Relaxed structures: amorphous SiO2/HfO2 with an oxide layer of 75% Ac and 25% Be

Each slab has the added oxide between SiO2 below and HfO2 above. Learned potentials melted, quenched and relaxed it. DFT then relaxed only its middle, for up to 12 steps.

A slab (Ac6Be2Hf24O107Si24), relaxed in r2SCAN:
163
Lattice="10.5 0 0 0 10.5 0 0 0 29" pbc="T T F"
O 5.556 5.339 5.12
O 2.915 6.08 5.147
O 4.749 7.971 5.241
O 3.831 10.454 5.16
O 6.627 9.704 5.263
O 1.243 9.675 5.394
Si 4.431 6.442 5.625
O 7.293 3.114 5.672
O 9.223 9.119 5.662
Si 5.069 9.499 5.699
O 1.045 4.351 5.781
O 0.517 7.113 5.779
Si 2.395 0.167 5.958
O 1.891 1.73 6.013
Si 1.555 5.878 6.036
O 9.864 2.401 6.084
Si 6.113 4.17 6.119
Si 0.204 8.68 6.171
Si 7.862 9.688 6.34
Si 0.844 2.901 6.517
Si 8.362 2.306 6.65
O 4.822 3.277 6.591
O 8.015 0.734 6.829
O 4.457 6.346 7.24
O 5.171 9.845 7.298
O 2.683 10.059 7.444
O 6.718 4.893 7.457
O 1.917 5.953 7.618
O 7.599 8.615 7.555
O 0.293 8.938 7.778
O 8.348 3.036 8.121
O 0.941 3.118 8.131
Si 4.509 2.993 8.17
Si 3.371 5.82 8.302
Si 4.021 10.445 8.28
O 3.85 1.557 8.369
Si 7.117 3.914 8.701
O 3.652 4.265 8.72
O 5.879 2.931 9.084
Si 7.676 8.863 9.131
Si 10.45 8.584 9.342
O 8.952 7.932 9.449
O 8.027 10.416 9.486
Si 0.527 2.979 9.673
O 3.453 6.592 9.686
O 4.09 9.799 9.737
O 9.899 1.855 9.785
O 6.356 8.433 9.912
O 10.287 4.367 10.059
O 7.615 4.503 10.148
O 10.483 9.977 10.174
Si 9.256 0.52 10.395
O 0.657 7.538 10.379
O 1.745 2.7 10.682
Si 5.181 9.187 10.777
Si 9.041 4.547 11.057
O 5.819 10.428 11.598
Ac 6.093 2.223 11.695
O 8.548 0.947 11.771
O 9.309 5.968 11.792
Si 10.203 7.397 11.767
O 4.794 8.116 11.889
O 3.981 3.226 11.987
Ac 3.106 6.425 12.019
Si 2.397 2.96 12.181
O 8.891 3.48 12.246
O 9.13 8.485 12.17
O 1.743 4.283 12.839
O 0.887 7.103 12.838
Be 8.928 2.056 12.862
O 2.137 1.601 13.072
Ac 7.046 8.744 13.326
O 1.116 9.645 13.725
O 10.097 1.49 13.827
O 7.458 2.201 13.775
Si 1.087 0.703 13.937
Be 1.525 8.165 14.168
Ac 10.431 5.178 14.305
O 3.069 7.795 14.34
O 8.538 6.767 14.923
O 5.649 6.957 15.109
O 8.292 9.632 15.052
Si 6.907 2.71 15.203
O 5.602 9.635 15.199
O 5.297 2.39 15.316
O 0.691 7.43 15.346
O 7.108 4.267 15.531
O 1.216 0.992 15.579
Hf 9.716 1.635 15.92
O 9.807 3.55 15.89
Hf 4.141 8.308 15.925
Hf 9.568 8.271 16.046
Hf 7.042 6.168 16.121
O 7.645 1.728 16.309
Hf 6.964 9.979 16.638
Si 4.783 2.201 16.846
O 2.829 9.571 16.865
O 7.775 7.961 17.108
O 9.52 10.142 17.089
O 3.192 2.294 17.159
O 5.368 0.82 17.412
Hf 1.916 0.686 17.511
O 3.813 6.963 17.542
O 5.491 8.877 17.677
O 0.073 1.862 17.783
O 5.199 3.481 17.776
O 10.048 7.155 17.766
O 6.846 5.806 18.242
O 7.437 0.171 18.754
O 1.777 4.627 18.813
Ac 1.738 7.565 18.823
O 1.06 9.953 18.821
Hf 8.439 7.066 19.039
Hf 9.61 0.023 19.064
Hf 3.458 3.44 19.061
Hf 5.226 7.048 19.054
Hf 0.374 3.308 19.284
Ac 7.101 3.353 19.31
Hf 5.532 10.223 19.276
O 1.937 2.108 19.44
O 6.827 8.144 19.626
O 9.19 5.026 19.697
O 4.583 1.669 19.785
O 4.359 5.184 19.795
O 4.129 8.668 19.828
O 9.44 8.665 19.834
O 9.279 1.914 19.86
O 0.33 3.424 21.439
O 5.58 3.424 21.437
O 0.331 6.924 21.442
O 5.581 6.925 21.439
O 0.334 10.418 21.444
O 5.582 10.421 21.44
O 3.053 3.432 21.633
O 8.303 3.423 21.631
O 3.052 6.934 21.635
O 8.304 6.927 21.635
O 3.053 10.429 21.635
O 8.305 10.423 21.635
Hf 4.168 1.68 21.921
Hf 9.419 1.674 21.922
Hf 4.168 5.182 21.921
Hf 9.418 5.175 21.922
Hf 4.171 8.681 21.924
Hf 9.422 8.675 21.927
Hf 1.583 3.43 23.023
Hf 6.831 3.423 23.022
Hf 1.583 6.93 23.027
Hf 6.833 6.924 23.024
Hf 1.586 10.428 23.028
Hf 6.834 10.423 23.024
O 0.287 1.68 23.397
O 2.729 1.681 23.446
O 5.536 1.678 23.396
O 7.978 1.674 23.446
O 0.287 5.18 23.397
O 2.729 5.181 23.447
O 5.537 5.178 23.395
O 7.978 5.172 23.445
O 0.292 8.675 23.402
O 5.541 8.675 23.398
O 2.735 8.682 23.454
O 7.983 8.675 23.452

A slab (Ac6Be2Hf24O107Si24), relaxed in r2SCAN:
163
Lattice="10.5 0 0 0 10.5 0 0 0 29" pbc="T T F"
O 7.792 6.409 5.336
O 9.318 0.576 5.449
O 5.131 6.697 5.444
O 4.4 3.028 5.526
O 6.5 4.325 5.489
O 0.735 9.336 5.473
O 9.634 3.344 5.62
O 1.735 3.892 5.711
O 2.828 7.731 5.733
O 7.236 1.981 5.775
O 10.344 5.91 5.827
Si 6.416 5.857 5.91
Si 8.843 1.992 6.11
Si 5.953 2.95 6.091
O 9.013 8.357 6.089
Si 0.259 4.372 6.23
Si 9.833 9.723 6.186
Si 9.035 6.769 6.291
Si 2.049 9.017 6.331
Si 3.193 3.701 6.439
O 2.794 10.474 6.438
Si 3.943 6.858 6.546
O 3.531 5.275 6.92
O 6.294 5.914 7.54
O 3.059 2.506 7.561
O 9.304 1.963 7.679
O 5.747 2.725 7.68
Si 2.815 0.906 7.791
O 4.352 7.884 7.783
O 1.593 8.544 7.814
O 9.842 10.011 7.786
O 0.318 4.396 7.858
O 8.743 6.346 7.864
Si 10.226 0.905 8.513
O 1.346 0.961 8.482
Si 7.461 5.685 8.642
O 3.918 0.04 8.676
O 7.516 4.09 8.959
Si 4.203 8.926 9.009
Si 6.187 3.125 9.201
Si 1.482 7.914 9.32
Si 0.309 4.983 9.376
O 1.362 6.283 9.378
O 4.944 3.824 9.883
O 6.967 6.637 9.906
O 2.935 8.457 9.945
O 9.968 1.346 10.037
O 9.426 5.354 10.024
O 5.519 8.925 9.976
O 0.333 8.644 10.143
O 6.745 1.972 10.222
O 0.883 3.749 10.387
O 8.198 8.907 10.441
Si 6.809 8.125 10.585
Si 0.407 2.257 11.052
O 1.873 1.654 11.33
Si 9.645 8.708 11.3
O 4.23 6.072 11.405
Ac 3.398 3.809 11.578
Si 6.553 2.005 11.874
Ac 8.209 5.489 11.999
Ac 3.355 10.445 12.047
Be 9.076 0.799 12.104
O 9.608 7.38 12.149
O 9.897 10.041 12.137
O 4.958 1.735 12.155
O 6.576 7.81 12.188
O 9.88 2.2 12.306
O 7.593 0.929 12.534
O 6.979 3.412 12.587
Si 3.753 6.719 12.755
O 3.295 8.261 12.924
O 2.469 5.912 13.372
O 9.7 4.682 13.633
O 1.696 3.295 13.749
Si 6.236 7.731 13.799
O 5.012 6.631 13.907
O 2.604 0.228 14.413
Ac 8.59 2.72 14.515
Hf 0.941 5.067 14.462
O 7.623 7.167 14.535
O 5.701 9.065 14.473
Hf 1.837 1.871 15.128
O 10.386 6.817 15.254
Ac 2.944 8.222 15.361
O 10.395 0.916 15.471
O 3.698 2.868 15.483
O 6.131 1.471 15.629
O 6.337 4.025 15.58
Si 8.826 6.858 15.656
Si 5.268 2.799 15.816
O 0.273 3.785 15.923
O 2.56 5.794 16.084
O 8.487 5.387 16.307
Ac 6.629 9.821 16.586
O 8.558 7.949 16.91
Hf 0.109 0.081 17.244
O 1.719 1.386 17.195
O 4.673 8.363 17.172
O 1.362 8.949 17.311
O 8.58 3.115 17.444
O 5.066 3.226 17.469
Hf 6.951 4.482 17.537
Hf 10.131 4.587 17.647
Hf 3.384 4.871 17.562
O 8.583 0.372 17.794
O 1.619 4.05 17.996
O 5.396 5.726 17.997
O 0.099 6.434 18.394
O 5.339 0.27 18.513
O 8.158 5.573 18.777
O 3.058 6.429 18.808
Hf 4.937 7.474 18.88
Hf 8.678 7.452 18.945
Hf 1.485 7.763 18.939
Hf 1.667 2.295 19.034
Be 3.935 10.25 18.988
O 0.079 1.001 19.1
Hf 8.734 1.946 19.059
Hf 4.957 2.113 19.152
O 6.825 8.3 19.315
O 3.193 1.004 19.385
O 6.845 3.064 19.417
O 10.198 3.449 19.474
O 3.462 3.519 19.532
O 10.248 8.703 19.548
O 3.393 8.876 19.503
O 1.571 2.239 21.177
O 5.069 2.24 21.177
O 8.57 2.241 21.178
O 1.571 7.491 21.169
O 5.072 7.492 21.168
O 8.573 7.492 21.17
O 1.572 4.766 21.366
O 5.068 4.766 21.364
O 8.57 4.768 21.366
O 1.571 10.018 21.366
O 5.076 10.019 21.365
O 8.574 10.02 21.363
Hf 3.324 8.903 21.649
Hf 6.824 8.903 21.649
Hf 3.319 3.649 21.659
Hf 6.819 3.652 21.656
Hf 10.32 3.651 21.657
Hf 10.322 8.903 21.652
Hf 1.572 0.986 22.76
Hf 5.074 0.987 22.759
Hf 8.573 0.987 22.76
Hf 1.573 6.239 22.754
Hf 5.07 6.239 22.752
Hf 8.571 6.239 22.754
O 3.319 2.279 23.134
O 6.817 2.284 23.132
O 10.323 2.282 23.132
O 3.32 7.532 23.121
O 6.821 7.534 23.124
O 10.324 7.532 23.126
O 3.322 5.089 23.183
O 6.819 5.094 23.178
O 10.32 5.091 23.181
O 3.324 10.337 23.179
O 6.826 10.34 23.181
O 10.32 10.338 23.184

A slab (Ac6Be2Hf24O107Si24), relaxed in r2SCAN:
163
Lattice="10.5 0 0 0 10.5 0 0 0 29" pbc="T T F"
O 3.676 7.601 5.157
O 3.082 10.198 5.291
O 2.661 4.949 5.447
O 5.307 5.463 5.372
O 2.122 2.226 5.454
O 0.123 4.007 5.649
O 5.762 9.239 5.664
Si 3.829 6.07 5.754
Si 4.127 9.036 5.836
O 0.396 0.261 5.882
O 7.866 4.524 5.906
O 7.292 7.121 5.897
Si 1.979 0.696 6.029
O 8.884 2.026 6.007
Si 1.704 3.715 6.01
O 8.358 9.813 5.961
Si 9.169 3.607 6.331
Si 6.698 5.622 6.253
Si 7.172 8.71 6.33
Si 9.377 0.523 6.459
O 3.804 6.419 7.337
O 4.008 9.13 7.453
O 2.336 0.606 7.624
O 1.901 3.538 7.613
O 6.119 5.39 7.805
O 9.402 3.874 7.916
O 7.287 8.563 7.964
O 9.405 0.626 8.086
O 8.967 6.445 8.2
Si 3.455 10.267 8.448
Si 4.685 5.792 8.528
Si 9.754 5.168 8.821
O 0.86 5.498 8.873
Si 8.414 7.812 8.874
O 4.608 0.813 8.971
Si 2.038 4.337 8.988
O 3.617 4.691 9.122
O 9.636 8.854 9.287
Si 9.846 10.481 9.487
O 0.793 0.636 9.847
O 4.912 6.829 9.763
O 2.955 9.476 9.796
O 1.606 3.294 10.173
O 7.642 7.366 10.199
O 6.525 0.789 10.254
O 9.413 4.807 10.386
Si 4.92 1.196 10.507
Si 1.6 1.756 10.699
O 9.026 0.438 10.795
O 3.121 1.261 10.898
O 5.095 2.757 10.989
O 6.663 4.947 11.119
Si 7.656 1.074 11.32
Si 7.25 6.427 11.422
Si 4.521 6.85 11.367
Si 3.273 9.638 11.397
O 7.686 2.671 11.588
O 4.768 10.382 11.723
Si 6.297 3.507 11.789
O 3.866 5.491 11.787
O 3.599 8.094 11.813
Si 9.743 5.105 11.966
O 0.993 1.845 12.222
O 5.988 7.15 12.181
O 0.704 5.651 12.303
O 8.612 6.308 12.303
O 2.075 9.932 12.489
O 7.218 0.404 12.723
Be 5.894 10.138 12.878
O 9.329 4.016 13.124
O 5.775 3.514 13.324
Ac 2.818 4.182 13.293
Si 1.439 0.715 13.356
Ac 0.066 7.77 13.72
O 8.457 8.602 13.919
O 0.23 0.066 14.181
O 2.555 1.466 14.253
O 5.653 9.653 14.278
Be 6.487 3.453 14.671
Si 9.038 4.519 14.673
O 4.193 5.858 14.703
Ac 8.378 0.216 14.938
O 9.62 5.964 14.957
Ac 6.521 7.378 14.954
O 7.427 4.635 15.089
O 1.755 4.938 15.373
O 9.413 3.199 15.607
Ac 4.294 0.492 15.737
O 6.572 2.327 15.729
O 1.466 7.924 15.895
Hf 2.975 6.375 16.073
O 4.306 8.017 16.359
O 7.891 8.883 16.436
O 3.408 2.38 17.115
Ac 0.94 3.463 17.108
Hf 7.82 3.411 17.195
O 9.309 4.779 17.73
O 3.265 5.029 17.685
Hf 1.097 8.738 17.654
O 2.773 10.046 17.737
O 6.24 4.764 17.757
O 9.975 10.027 17.753
O 5.665 10.21 17.765
O 9.095 2.085 18.119
O 6.405 7.598 18.083
Hf 4.691 3.392 18.221
O 10.117 7.481 18.334
Hf 4.56 8.497 18.259
Hf 8.305 8.579 18.277
O 6.486 2.339 18.42
O 2.499 7.495 18.407
O 1.134 1.876 19.141
Hf 9.922 0.775 19.323
Hf 2.696 0.671 19.433
Hf 6.043 0.697 19.418
Hf 9.597 5.758 19.406
Hf 6.386 6.002 19.428
Hf 2.914 5.881 19.498
O 4.327 1.879 19.607
O 1.028 4.968 19.738
O 4.6 7.042 19.718
O 7.977 10.142 19.686
O 8.082 7.117 19.758
O 4.497 4.536 19.921
O 4.431 9.829 19.949
O 1.05 9.852 19.88
O 7.945 4.597 19.974
O 2.744 0.535 21.559
O 6.244 0.538 21.554
O 9.735 0.537 21.556
O 2.746 5.787 21.564
O 6.248 5.789 21.565
O 9.737 5.788 21.567
O 2.748 3.258 21.752
O 6.245 3.261 21.758
O 9.743 3.261 21.755
O 2.747 8.508 21.755
O 6.25 8.507 21.758
O 9.746 8.507 21.755
Hf 0.997 4.374 22.044
Hf 4.497 4.374 22.046
Hf 7.995 4.378 22.049
Hf 0.996 9.622 22.041
Hf 4.499 9.621 22.039
Hf 7.996 9.623 22.039
Hf 2.746 1.785 23.142
Hf 6.245 1.783 23.142
Hf 9.742 1.787 23.141
Hf 2.747 7.037 23.147
Hf 6.248 7.036 23.152
Hf 9.746 7.038 23.151
O 0.989 0.49 23.512
O 4.498 0.487 23.512
O 7.991 0.49 23.513
O 0.998 5.74 23.519
O 4.497 5.74 23.521
O 7.994 5.741 23.529
O 0.997 2.931 23.564
O 4.494 2.93 23.571
O 7.994 2.932 23.572
O 0.997 8.183 23.57
O 4.497 8.182 23.569
O 7.999 8.185 23.574

A slab (Ac6Be2Hf24O107Si24), relaxed in r2SCAN:
163
Lattice="10.5 0 0 0 10.5 0 0 0 29" pbc="T T F"
O 2.317 4.683 5.246
O 4.77 3.497 5.439
O 10.159 4.002 5.409
O 4.715 6.122 5.517
O 7.372 3.883 5.798
Si 3.841 4.795 5.838
O 1.594 2.268 6.02
Si 1.159 3.825 6.035
O 6.919 7.622 6.05
O 6.469 1.469 6.272
Si 6.066 3.047 6.323
O 2.811 0.039 6.392
Si 8.874 3.632 6.36
O 8.157 9.908 6.393
Si 5.41 7.195 6.527
O 4.389 8.449 6.595
O 8.982 2.022 6.654
O 9.612 7.793 6.807
Si 7.846 0.887 6.949
Si 8.081 8.376 6.934
Si 2.26 1.358 7.169
Si 3.17 9.232 7.286
O 3.602 4.779 7.438
O 1.856 8.238 7.452
O 1.033 4.197 7.621
O 8.996 4.578 7.683
O 5.712 3.369 7.894
Si 0.318 7.854 7.928
O 3.384 2.216 7.981
O 5.585 6.609 8.042
O 1.217 0.791 8.271
Si 4.162 3.597 8.38
O 7.768 0.681 8.535
Si 10.361 4.846 8.535
O 7.567 8.204 8.494
O 0.245 6.421 8.701
O 3.718 9.927 8.662
O 10.392 9.069 8.904
Si 6.797 6.848 9.109
O 7.48 5.4 9.318
Si 0.623 10.402 9.494
O 5.551 1.017 9.774
Si 7.151 1.233 9.915
O 4.196 3.986 9.936
O 9.775 4.265 9.952
Si 4.423 10.388 10.031
O 7.521 2.79 10.225
Si 8.129 4.318 10.337
O 10.273 0.91 10.474
O 1.683 9.697 10.487
O 6.417 7.162 10.633
O 1.827 4.896 10.653
O 4.794 8.984 10.668
Si 3.355 4.856 11.076
O 3.937 6.408 11.121
O 7.525 0.258 11.164
O 3.621 0.613 11.28
Si 5.03 7.561 11.362
O 8.133 4.921 11.805
Si 2.372 10.177 11.88
Si 10.49 1.306 12.063
Ac 0.157 5.315 12.248
O 3.612 4.123 12.508
O 1.439 0.807 12.574
O 10.277 2.801 12.561
Si 7.981 10.163 12.599
O 2.729 8.963 12.785
O 9.395 0.41 12.932
O 5.369 7.768 12.919
O 7.993 8.6 12.854
Be 6.884 7.531 13.186
Ac 4.922 2.37 13.254
Be 7.675 4.923 13.406
O 6.981 0.373 13.718
O 6.832 3.559 13.665
O 1.674 6.005 14.004
O 7.249 6.343 14.002
O 9.196 4.77 14.232
Ac 3.394 7.601 14.586
Ac 8.77 2.54 14.701
O 4.691 10.37 14.793
Si 6.261 0.09 15.181
O 3.222 1.831 15.336
Ac 2.074 4.118 15.438
Ac 9.01 6.979 15.517
O 6.408 1.582 15.841
O 4.271 5.524 15.803
O 10.415 8.869 15.865
Si 3.534 0.369 15.95
O 6.766 9.29 15.966
O 2.59 9.553 15.972
O 0.203 2.467 16.239
O 0.26 5.549 16.46
O 4.513 0.397 17.341
Hf 5.403 5.518 17.357
Hf 0.95 9.199 17.392
O 4.444 3.626 17.564
O 7.01 3.918 17.644
O 4.776 7.544 17.557
O 7.315 7.161 17.669
O 2.122 7.416 17.736
O 2.038 0.573 17.77
Hf 5.832 2.125 17.872
Hf 6.178 8.97 17.934
O 7.051 0.41 18.05
O 1.726 3.922 18.012
Hf 0.672 2.026 18.063
O 10.099 0.086 18.309
Hf 0.76 5.933 18.259
O 10.131 7.726 18.406
O 9.498 2.418 19.107
O 4.415 5.601 19.134
O 9.58 5.361 19.218
Hf 3.34 0.342 19.33
Hf 3.295 3.82 19.305
Hf 8.152 3.945 19.346
Hf 8.463 7.166 19.343
Hf 3.457 7.498 19.257
Hf 8.493 0.556 19.351
O 4.689 9.234 19.413
O 4.499 2.03 19.456
O 7.553 9.04 19.662
O 1.963 2.109 19.839
O 7.102 2.196 19.796
O 2.098 9.15 19.76
O 7.141 5.645 19.883
O 2.057 5.701 19.865
O 3.175 0.386 21.457
O 8.427 0.379 21.465
O 3.174 3.887 21.462
O 8.424 3.884 21.465
O 3.169 7.395 21.459
O 8.421 7.383 21.464
O 0.65 0.386 21.652
O 5.901 0.385 21.658
O 0.648 3.888 21.653
O 5.901 3.886 21.659
O 0.645 7.388 21.653
O 5.896 7.386 21.656
Hf 1.766 2.137 21.943
Hf 1.762 5.639 21.944
Hf 7.013 5.638 21.95
Hf 1.765 9.137 21.941
Hf 7.014 9.135 21.949
Hf 7.016 2.135 21.951
Hf 4.429 0.384 23.043
Hf 9.684 0.383 23.045
Hf 4.429 3.885 23.046
Hf 9.681 3.884 23.046
Hf 4.426 7.387 23.044
Hf 9.679 7.385 23.046
O 3.137 2.138 23.414
O 8.39 2.137 23.42
O 3.134 5.641 23.415
O 8.387 5.638 23.419
O 3.136 9.142 23.415
O 8.387 9.135 23.422
O 0.33 2.134 23.466
O 5.577 2.135 23.471
O 0.327 5.636 23.468
O 5.574 5.636 23.472
O 0.329 9.136 23.468
O 5.577 9.133 23.471

A slab (Ac6Be2Hf24O107Si24), relaxed in r2SCAN:
163
Lattice="10.5 0 0 0 10.5 0 0 0 30" pbc="T T F"
O 1.498 8.148 5.469
O 4.139 8.991 5.599
O 9.318 9.075 5.571
O 6.758 9.815 5.839
O 3.448 6.298 5.889
Si 2.994 7.885 6.072
Si 0.307 8.926 6.26
O 0.81 10.486 6.364
Si 5.265 9.789 6.525
Si 8.231 9.89 6.497
O 5.073 0.924 6.699
O 8.931 0.849 6.889
O 4.364 3.748 6.93
O 0.397 2.699 7.141
Si 3.603 5.219 7.15
Si 0.012 1.104 7.252
Si 4.455 2.186 7.537
O 2.082 4.79 7.58
O 2.952 1.601 7.735
O 2.825 8.132 7.68
O 10.45 8.149 7.679
O 5.263 8.869 7.903
O 8.076 9.159 7.93
Si 1.056 3.74 8.25
O 4.382 6.175 8.258
O 8.307 6.559 8.35
Si 4.171 7.804 8.538
Si 9.045 8.014 8.508
O 0.596 0.721 8.75
O 5.297 2.321 8.935
Si 2.056 1.378 9.068
O 6.665 4.502 9.051
O 10.365 4.466 9.057
O 1.801 2.921 9.481
Si 7.55 5.746 9.611
Si 5.746 3.51 9.922
O 2.899 0.361 9.978
O 9.395 8.16 10.078
O 3.96 8.33 10.053
O 1.447 8.717 10.386
Si 10.251 4.863 10.639
O 6.477 6.534 10.606
O 4.7 4.532 10.691
O 8.669 5.265 10.73
Si 2.88 9.389 10.658
O 0.608 6.232 10.821
Si 0.25 7.809 10.907
O 6.593 2.768 11.074
Si 5.335 5.764 11.625
O 0.193 3.811 11.799
O 3.077 9.734 12.225
O 10.372 8.157 12.419
O 1.785 1.719 12.513
O 4.561 6.779 12.524
O 9.68 1.515 12.595
Si 6.31 3.218 12.605
O 6.323 4.871 12.673
Si 0.407 2.551 12.839
Si 2.365 0.356 13.208
O 5.011 2.575 13.221
Ac 7.802 7.201 13.372
O 7.518 0.063 13.471
O 7.63 2.825 13.47
Si 8.398 1.346 13.577
O 1.086 10.082 13.837
Si 0.365 8.62 13.926
O 3.514 0.635 14.306
Be 4.873 1.534 14.312
O 0.387 2.966 14.429
O 1.362 7.555 14.589
O 6.291 8.122 14.718
O 9.452 8.533 14.679
Ac 3.951 7.957 14.945
O 8.877 1.524 15.172
O 8.442 5.825 15.217
O 5.628 1.501 15.621
Si 10.237 2.275 15.821
Ac 7.265 3.823 15.915
Ac 7.261 9.956 16.007
O 3.553 6.004 16.124
O 0.651 1.131 16.456
Ac 10.351 6.855 16.484
O 9.531 3.381 16.797
Ac 3.384 1.023 16.851
O 5.122 9.348 17.008
O 2.461 3.706 17.074
O 5.165 4.076 17.102
Si 3.684 4.784 17.114
O 1.823 9.37 17.115
O 9.472 9.245 17.152
Be 0.393 10.164 17.234
O 7.302 2.529 18.662
O 7.394 5.003 18.746
O 7.3 7.8 18.719
O 0.28 5.076 18.775
O 3.651 5.166 18.754
O 0.287 7.735 18.835
O 7.305 10.299 18.77
O 0.35 2.542 18.942
O 3.855 2.556 18.938
O 3.743 7.833 18.872
O 0.31 10.347 18.906
Hf 5.495 8.965 19.004
O 3.7 10.383 18.96
Hf 9.113 3.658 19.114
Hf 9.006 8.985 19.149
Hf 1.985 3.68 19.196
Hf 5.656 3.668 19.179
Hf 2.042 8.961 19.157
Hf 7.31 1.071 20.345
Hf 7.298 6.374 20.291
Hf 0.321 1.128 20.441
Hf 0.279 6.346 20.39
Hf 3.774 6.444 20.392
Hf 3.837 1.155 20.485
O 5.562 7.458 20.531
O 5.645 2.234 20.642
O 9.006 2.226 20.566
O 9.017 7.452 20.586
O 2.077 2.233 20.679
O 5.527 4.947 20.746
O 2.014 7.464 20.654
O 2.045 4.941 20.812
O 9.072 4.906 20.788
O 5.558 10.191 20.776
O 9.028 10.207 20.826
O 2.011 10.197 20.863
O 0.298 0.828 22.506
O 3.783 0.821 22.501
O 7.303 0.822 22.506
O 0.299 6.077 22.501
O 3.799 6.073 22.504
O 7.281 6.076 22.506
O 3.792 3.544 22.687
O 0.293 3.554 22.703
O 7.287 3.55 22.693
O 0.298 8.8 22.693
O 3.796 8.796 22.695
O 7.299 8.8 22.703
Hf 2.046 4.667 22.985
Hf 5.538 4.67 22.988
Hf 9.04 4.665 22.986
Hf 2.046 9.918 22.986
Hf 5.546 9.911 22.985
Hf 9.049 9.919 22.992
Hf 0.294 2.081 24.09
Hf 3.79 2.08 24.082
Hf 7.29 2.083 24.084
Hf 0.298 7.333 24.084
Hf 3.795 7.33 24.088
Hf 7.294 7.329 24.09
O 5.54 0.789 24.448
O 2.042 0.789 24.462
O 9.048 0.791 24.463
O 2.047 3.232 24.513
O 5.537 3.23 24.513
O 9.036 3.23 24.512
O 2.047 6.04 24.456
O 5.54 6.038 24.466
O 9.043 6.04 24.452
O 2.045 8.482 24.514
O 5.544 8.48 24.515
O 9.05 8.48 24.515

A slab (Ac6Be2Hf24O107Si24), relaxed in r2SCAN:
163
Lattice="10.5 0 0 0 10.5 0 0 0 29" pbc="T T F"
O 9.98 6.447 5.076
O 8.835 9.25 5.096
O 1.002 4.284 5.422
O 8.344 1.584 5.503
Si 9.176 7.733 5.714
O 3.7 4.014 5.839
O 8.813 4.104 5.817
O 4.013 0.08 5.877
O 2.123 1.965 5.942
Si 10.143 5.045 5.916
O 7.734 7.048 5.906
O 5.351 8.254 5.87
Si 8.335 0.041 6.025
O 6.27 3.27 6.088
Si 2.203 3.553 6.247
Si 7.845 2.907 6.338
O 1.362 9.98 6.301
O 6.756 10.362 6.364
Si 2.582 0.539 6.53
O 5.545 5.747 6.457
Si 5.262 9.753 6.493
Si 6.294 7.138 6.587
Si 5.084 4.227 6.656
O 10.095 8.07 7.011
O 9.394 0.018 7.28
Si 0.196 9.522 7.366
O 10.331 5.324 7.518
O 1.98 3.914 7.836
O 7.871 2.614 7.953
O 2.798 0.661 8.129
O 6.611 7.559 8.134
O 4.989 9.603 8.08
O 4.756 4.007 8.225
Si 0.583 4.335 8.565
O 10.26 2.956 8.738
O 0.914 9.46 8.815
Si 5.592 8.452 9.057
Si 1.995 0.02 9.367
Si 7.742 2.235 9.553
O 4.227 7.712 9.568
Si 4.295 4.034 9.738
O 3.341 5.295 9.848
O 8.941 1.148 9.893
O 0.78 5.152 9.938
O 6.306 1.643 10.017
Si 10.303 1.995 10.069
O 1.178 1.155 10.185
O 3.752 2.53 10.185
O 6.305 8.963 10.405
O 2.872 9.797 10.492
O 8.098 3.419 10.642
Si 2.078 5.654 10.753
Si 3.344 8.27 10.808
O 5.469 3.986 10.892
Si 5.22 2.322 11.048
O 2.1 7.25 11.043
O 10.414 2.834 11.464
Si 5.962 8.486 11.944
Si 9.022 3.569 12.022
O 2.249 4.78 12.101
O 4.27 8.44 12.117
O 6.468 7.052 12.327
O 9.125 5.128 12.382
O 4.867 1.745 12.454
Ac 2.37 1.828 12.669
O 6.39 9.719 12.87
O 9.513 7.802 13.003
Be 9.877 6.323 13.097
O 8.538 2.837 13.399
O 9.454 0.086 13.665
Si 2.185 5.324 13.657
O 0.689 5.856 13.832
O 1.939 10.262 13.757
Ac 6.711 5.346 13.88
Si 9.335 8.995 14.034
O 3.425 6.275 14.08
Be 8.588 1.399 14.28
O 0.766 2.143 14.281
Si 6.658 9.928 14.457
O 2.511 4.033 14.575
O 7.123 0.948 14.694
O 7.845 8.825 14.797
Ac 3.247 8.665 14.877
O 8.603 5.646 15.201
Hf 0.587 0.43 15.27
O 5.314 3.914 15.332
O 10.409 8.902 15.287
O 5.326 9.765 15.349
Ac 10.285 3.946 15.46
O 9.3 1.583 15.832
O 5.237 6.648 15.857
Hf 3.827 5.026 15.965
O 2.484 0.706 16.154
O 1.964 5.985 16.48
Ac 5.653 1.793 16.565
Ac 9.103 7.234 16.905
O 3.477 3.361 17.4
O 0.327 0.377 17.529
O 7.757 3.216 17.483
O 3.728 8.424 17.646
O 7.215 8.563 17.57
O 0.52 2.95 17.694
Hf 5.621 7.348 17.663
O 0.66 8.133 17.837
Hf 2.208 1.582 17.907
Hf 9.089 1.627 17.919
O 7.287 0.677 18.064
O 4.173 5.839 18.119
Hf 2.254 6.983 18.155
O 6.892 5.995 18.348
O 4.2 0.831 18.354
O 9.534 5.32 18.504
Hf 7.571 4.324 19.082
Hf 3.804 4.194 19.246
Hf 0.371 9.565 19.236
Hf 0.403 4.187 19.296
Hf 7.566 9.583 19.275
Hf 3.789 9.673 19.312
O 2.027 0.253 19.439
O 1.992 5.452 19.41
O 9.265 0.299 19.5
O 5.682 3.478 19.598
O 2.228 2.936 19.74
O 9.181 3.004 19.735
O 9.127 8.306 19.695
O 5.623 8.617 19.659
O 2.233 8.292 19.828
O 0.411 4.256 21.391
O 3.91 4.255 21.394
O 7.414 4.259 21.396
O 0.416 9.505 21.403
O 3.925 9.509 21.401
O 7.42 9.51 21.406
O 0.416 1.731 21.585
O 3.916 1.732 21.591
O 7.416 1.736 21.598
O 0.416 6.984 21.589
O 3.916 6.985 21.589
O 7.416 6.986 21.596
Hf 2.165 2.85 21.875
Hf 5.665 2.851 21.882
Hf 9.167 2.851 21.879
Hf 2.167 8.101 21.884
Hf 5.668 8.102 21.888
Hf 9.168 8.104 21.889
Hf 0.418 0.269 22.981
Hf 3.917 0.267 22.983
Hf 7.418 0.268 22.987
Hf 0.414 5.514 22.974
Hf 3.912 5.515 22.975
Hf 7.415 5.516 22.98
O 2.163 4.225 23.344
O 5.663 4.225 23.349
O 9.165 4.227 23.348
O 2.164 1.418 23.407
O 5.664 1.418 23.412
O 9.171 1.419 23.409
O 2.165 6.665 23.405
O 5.662 6.664 23.411
O 9.167 6.666 23.409
O 2.17 9.476 23.353
O 5.668 9.478 23.358
O 9.168 9.477 23.361
